Relaxed crystal structures

Ba3P2O6 (R-3m), relaxed in r2SCAN:
{"group": "R-3m", "cell": {"a": 5.602, "c": 20.849}, "sites": [["Ba", "3a", 0, 0, 0], ["Ba", "6c", 0, 0, 0.2055], ["P", "6c", 0, 0, 0.4008], ["O", "18h", 0.8494, 0.1506, 0.4313]]}

Ba3As2O6 (R-3m), relaxed in r2SCAN:
{"group": "R-3m", "cell": {"a": 5.79, "c": 20.725}, "sites": [["Ba", "3a", 0, 0, 0], ["Ba", "6c", 0, 0, 0.2005], ["As", "6c", 0, 0, 0.3958], ["O", "18h", 0.8419, 0.1581, 0.4317]]}
